Relaxed structures from a DFT study of gaseous c-C6H12; name: cyclohexane

They can include metastable forms and fragments. An ion may have rearranged or come apart. Learned potentials proposed many of the starting structures.

The neutral form of the molecule with SMILES C1CCCCC1 (6 C and 12 H atoms, singlet), relaxed in ωB97X-D3(BJ):
18
pbc="F F F"
C 0.683 1.166 -0.602
C -0.758 1.267 -0.091
C -1.469 -0.089 -0.154
C -0.683 -1.166 0.602
C 0.758 -1.267 0.091
C 1.469 0.089 0.154
H 1.191 2.141 -0.517
H 0.668 0.913 -1.679
H -0.745 1.621 0.957
H -1.317 2.021 -0.669
H -2.491 -0.005 0.25
H -1.573 -0.393 -1.211
H -0.668 -0.913 1.679
H -1.191 -2.141 0.517
H 0.745 -1.621 -0.957
H 1.317 -2.021 0.669
H 1.573 0.393 1.211
H 2.491 0.005 -0.25

The cation of the molecule with SMILES C1CCCCC1 (6 C and 12 H atoms, charge +1, doublet), relaxed in ωB97X-D3(BJ):
18
pbc="F F F"
C -1.466 -0.283 0.142
C -0.908 1.047 -0.304
C 0.396 1.426 0.318
C 1.485 0.232 -0.17
C 0.898 -1.057 0.303
C -0.447 -1.402 -0.292
H -1.604 -0.31 1.234
H -2.433 -0.513 -0.332
H -1.596 1.844 0.092
H -0.894 1.156 -1.4
H 0.389 1.42 1.416
H 0.875 2.338 -0.072
H 1.576 0.311 -1.263
H 2.411 0.558 0.329
H 0.911 -1.141 1.401
H 1.636 -1.81 -0.09
H -0.834 -2.364 0.077
H -0.395 -1.451 -1.391

The neutral form of the molecule with SMILES [CH]1CCCCC1 (6 C and 11 H atoms, doublet), relaxed in ωB97X-D3(BJ):
17
pbc="F F F"
C 0.093 1.432 -0.523
C -1.252 0.872 -0.181
C -1.266 -0.664 -0.234
C -0.091 -1.257 0.549
C 1.247 -0.737 0.015
C 1.311 0.798 0.073
H 0.167 2.429 -0.969
H -2.03 1.291 -0.84
H -1.528 1.185 0.85
H -1.196 -0.99 -1.287
H -2.224 -1.047 0.155
H -0.189 -0.987 1.617
H -0.118 -2.359 0.501
H 1.366 -1.064 -1.033
H 2.086 -1.172 0.583
H 2.226 1.168 -0.418
H 1.397 1.1 1.141

The cation of the molecule with SMILES [CH]1CCCCC1 (6 C and 11 H atoms, charge +1, singlet), relaxed in ωB97X-D3(BJ):
17
pbc="F F F"
C 0.081 1.441 -0.336
C -1.226 0.828 -0.282
C -1.268 -0.701 -0.24
C -0.099 -1.27 0.569
C 1.244 -0.781 0.02
C 1.307 0.747 -0.021
H 0.135 2.525 -0.525
H -1.914 1.318 -0.997
H -1.571 1.286 0.687
H -1.231 -1.077 -1.276
H -2.235 -1.023 0.173
H -0.2 -0.981 1.631
H -0.132 -2.369 0.547
H 1.397 -1.161 -1.004
H 2.084 -1.16 0.621
H 2.159 1.189 -0.57
H 1.468 1.189 1.004

The anion of the molecule with SMILES [CH]1CCCCC1 (6 C and 11 H atoms, charge -1, singlet), relaxed in ωB97X-D3(BJ):
17
pbc="F F F"
C 0.128 1.352 -0.812
C -1.19 0.884 -0.225
C -1.28 -0.651 -0.232
C -0.095 -1.269 0.523
C 1.257 -0.732 0.033
C 1.264 0.806 0.032
H 0.168 2.46 -0.856
H -2.053 1.299 -0.781
H -1.352 1.191 0.857
H -1.263 -0.993 -1.283
H -2.228 -1.006 0.224
H -0.199 -1.019 1.597
H -0.123 -2.374 0.456
H 1.436 -1.079 -1.001
H 2.066 -1.142 0.673
H 2.247 1.163 -0.331
H 1.217 1.11 1.126
